Relaxed surfaces of Eu2Pa2O7 (Fd-3m)

Miller indices refer to the conventional cell with roughly a = 11.3 Å. A slab's termination, or an adsorbate's site, needn't be the most stable one. Unless it was free, the lattice is the bulk crystal's, which may come from another functional.

A (111) slab (16 Eu, 56 O and 16 Pa atoms, net moment 107.2 μB), relaxed in r2SCAN with the first 38 atoms held:
88
Lattice="7.8896 0 0 0 13.6694 0 0 0 28.3856" pbc="T T F"
Eu 3.945 0.004 11.984
Pa 2.011 3.443 12.017
Pa 5.879 3.443 12.017
Eu 0 6.838 11.984
Pa 3.945 6.795 12.018
Pa 1.934 10.278 12.017
Pa 5.956 10.278 12.017
Pa 0 13.629 12.018
O 1.614 1.351 12.514
O 6.276 1.351 12.514
O 0 4.143 12.511
O 2.331 8.185 12.514
O 5.558 8.185 12.514
O 3.945 10.977 12.511
O 2.248 3.582 14.193
O 5.642 3.582 14.193
O 3.945 6.519 14.191
O 1.697 10.416 14.193
O 6.193 10.416 14.193
O 0 13.354 14.191
O 3.945 0.005 14.418
O 0 6.84 14.418
Eu 1.958 1.154 15.23
Eu 5.932 1.154 15.23
Eu 0 4.545 15.229
Pa 3.945 4.562 15.176
Eu 1.987 7.988 15.23
Eu 5.903 7.988 15.23
Pa 0 11.397 15.176
Eu 3.945 11.379 15.229
O 0 2.284 16.029
O 3.945 9.119 16.029
O 3.945 2.703 16.324
O 2.331 5.494 16.322
O 5.558 5.494 16.322
O 0 9.537 16.324
O 1.614 12.329 16.322
O 6.276 12.329 16.322
O 1.706 1.275 7.91
O 6.2 1.28 7.911
O 2.255 8.142 7.904
O 7.882 11.413 8.43
O 3.918 4.511 8.456
Pa 0.008 2.199 8.601
Pa 3.844 9.05 8.696
Eu 3.923 2.232 8.817
Eu 2.067 5.774 8.929
Eu 0.175 9.187 8.919
Eu 1.851 12.701 8.941
Eu 6.041 12.704 8.921
Eu 5.869 5.573 9.025
O 7.828 6.833 9.565
O 3.946 13.582 9.615
O 4.053 7.225 9.804
O 5.433 9.945 9.765
O 2.381 10.116 9.823
O 7.889 0.406 9.902
O 1.47 3.254 9.913
O 6.394 3.291 9.894
O 3.944 2.578 11.383
O 2.239 5.577 11.408
O 0.006 9.426 11.383
O 1.706 12.39 11.438
O 6.184 12.369 11.409
O 5.659 5.554 11.454
O 0 4.922 17.649
O 3.945 11.572 17.613
O 1.764 7.868 17.702
O 6.126 7.868 17.702
O 2.121 0.969 17.842
O 5.768 0.969 17.842
Eu 0 2.353 18.241
Eu 3.945 9.137 18.227
Pa 1.867 5.798 18.428
Pa 6.023 5.798 18.428
Pa 0 9.028 18.447
Pa 2.097 12.563 18.443
Pa 5.793 12.563 18.443
Pa 3.945 2.222 18.626
O 2.2 3.795 18.799
O 5.689 3.795 18.799
O 3.945 6.424 18.898
O 1.642 10.431 18.923
O 6.248 10.431 18.923
O 0 13.031 18.94
O 0 6.896 19.413
O 3.945 13.319 19.394
O 3.944 2.234 20.467

A (111) slab (16 Eu, 56 O and 16 Pa atoms, net moment 108 μB), relaxed in r2SCAN with the first 36 atoms held:
88
Lattice="7.8896 0 0 0 13.6694 0 0 0 26.8455" pbc="T T F"
Pa 0 2.281 11.505
Pa 3.945 9.116 11.505
Eu 3.945 2.264 11.557
Eu 1.958 5.707 11.558
Eu 5.932 5.707 11.558
Eu 0 9.098 11.557
Eu 1.987 12.542 11.558
Eu 5.903 12.542 11.558
O 3.945 0.003 12.357
O 0 6.838 12.357
O 0 0.422 12.653
O 1.614 3.213 12.65
O 6.276 3.213 12.65
O 3.945 7.256 12.653
O 2.331 10.048 12.65
O 5.558 10.048 12.65
O 3.945 2.603 14.195
O 2.248 5.54 14.193
O 5.642 5.54 14.193
O 0 9.438 14.195
O 1.697 12.375 14.193
O 6.193 12.375 14.193
Eu 3.945 0.004 14.755
Pa 2.011 3.443 14.789
Pa 5.879 3.443 14.789
Eu 0 6.838 14.755
Pa 3.945 6.795 14.789
Pa 1.934 10.278 14.789
Pa 5.956 10.278 14.789
Pa 0 13.629 14.789
O 1.614 1.351 15.285
O 6.276 1.351 15.285
O 0 4.143 15.283
O 2.331 8.185 15.285
O 5.558 8.185 15.285
O 3.945 10.977 15.283
O 0 0.35 7.746
O 1.672 3.247 7.747
O 6.217 3.247 7.747
O 3.945 7.184 7.746
O 2.272 10.081 7.747
O 5.617 10.081 7.747
Pa 1.908 1.179 8.407
Pa 5.982 1.179 8.407
Pa 0 4.484 8.407
Pa 2.037 8.014 8.407
Pa 5.852 8.014 8.407
Pa 3.945 11.319 8.407
Eu 3.945 4.559 8.456
Eu 0 11.394 8.456
O 3.945 1.917 8.848
O 1.656 5.881 8.846
O 6.234 5.881 8.846
O 0 8.751 8.848
O 2.289 12.716 8.846
O 5.601 12.716 8.846
O 1.738 1.277 10.537
O 6.152 1.277 10.537
O 0 4.289 10.537
O 2.207 8.111 10.537
O 5.683 8.111 10.537
O 3.945 11.124 10.537
O 3.945 4.56 10.725
O 0 11.395 10.725
O 2.409 3.675 16.784
O 5.48 3.675 16.784
O 3.945 6.335 16.785
O 1.536 10.51 16.784
O 6.354 10.51 16.784
O 0 13.17 16.785
O 3.945 0.003 17.005
O 0 6.838 17.005
Eu 2 1.126 17.926
Eu 5.89 1.126 17.926
Eu 0 4.593 17.926
Eu 1.945 7.961 17.926
Eu 5.945 7.961 17.926
Eu 3.945 11.427 17.926
O 0 2.282 18.23
O 3.945 9.117 18.23
Pa 3.945 4.56 18.311
Pa 0 11.395 18.311
O 3.945 2.52 18.827
O 2.178 5.581 18.828
O 5.712 5.581 18.828
O 0 9.355 18.827
O 1.767 12.416 18.828
O 6.123 12.416 18.828

A (110) slab (16 Eu, 56 O and 16 Pa atoms, net moment 107.9 μB), relaxed in r2SCAN:
88
Lattice="7.8896 0 0 0 11.1627 0 0 0 31.8304" pbc="T T F"
O 2.269 9.682 7.991
O 5.62 9.682 7.991
Pa 3.945 10.84 8.06
O 2.379 1.255 8.428
O 5.511 1.255 8.428
Eu 0 10.987 8.352
O 3.945 3.57 9.864
O 0 1.711 10.012
Pa 1.975 2.699 9.954
Pa 5.915 2.699 9.954
O 0 6.78 10.097
O 3.945 10.295 10.124
Eu 1.975 8.402 10.162
Eu 5.914 8.402 10.162
O 0 9.814 10.195
O 3.945 7.263 10.398
O 1.692 4.207 11.468
O 6.197 4.207 11.468
O 2.301 1.45 11.684
O 5.589 1.45 11.684
Pa 0 5.643 11.775
Eu 3.945 5.557 11.887
Eu 0 0.026 12.102
Pa 3.945 0.022 12.078
O 2.234 9.824 12.327
O 5.655 9.824 12.327
O 1.62 6.998 12.396
O 6.27 6.998 12.396
O 0 4.73 13.821
Eu 1.979 2.837 13.916
Eu 5.911 2.837 13.916
O 3.945 4.205 13.89
O 3.945 1.011 13.995
O 0 1.438 14.009
O 3.945 7.395 14.006
Pa 2.014 8.412 13.985
Pa 5.876 8.412 13.985
O 0 9.295 14.013
O 1.621 6.975 15.571
O 6.269 6.975 15.571
O 2.258 9.762 15.716
O 5.632 9.762 15.716
Eu 3.945 5.59 15.846
Pa 0 5.549 15.871
Eu 0 0.009 15.984
Pa 3.945 11.13 15.96
O 1.687 4.181 16.115
O 6.202 4.181 16.115
O 2.324 1.394 16.26
O 5.566 1.394 16.26
O 0 1.814 17.824
Pa 1.931 2.83 17.845
Pa 5.959 2.83 17.845
O 3.945 3.713 17.818
O 0 6.592 17.835
O 3.945 7.019 17.822
Eu 1.966 8.419 17.915
Eu 5.924 8.419 17.915
O 0 9.786 17.94
O 3.945 10.312 18.01
O 2.325 1.417 19.434
O 5.565 1.417 19.434
O 1.711 4.243 19.503
O 6.179 4.243 19.503
Eu 3.945 5.607 19.729
Pa 0 5.603 19.752
Eu 0 11.138 19.944
Pa 3.945 0.062 20.056
O 1.644 7.031 20.146
O 6.245 7.031 20.146
O 2.253 9.789 20.362
O 5.637 9.789 20.362
O 0 1.682 21.432
O 3.945 4.233 21.635
O 3.945 1.199 21.733
Eu 1.97 2.82 21.669
Eu 5.92 2.82 21.669
O 0 4.714 21.706
O 3.945 7.293 21.818
Pa 1.97 8.28 21.877
Pa 5.92 8.28 21.877
O 0 9.152 21.966
O 1.566 6.837 23.402
O 6.323 6.837 23.402
Eu 3.945 5.405 23.478
O 1.676 4.101 23.84
O 6.214 4.101 23.84
Pa 0 5.259 23.77
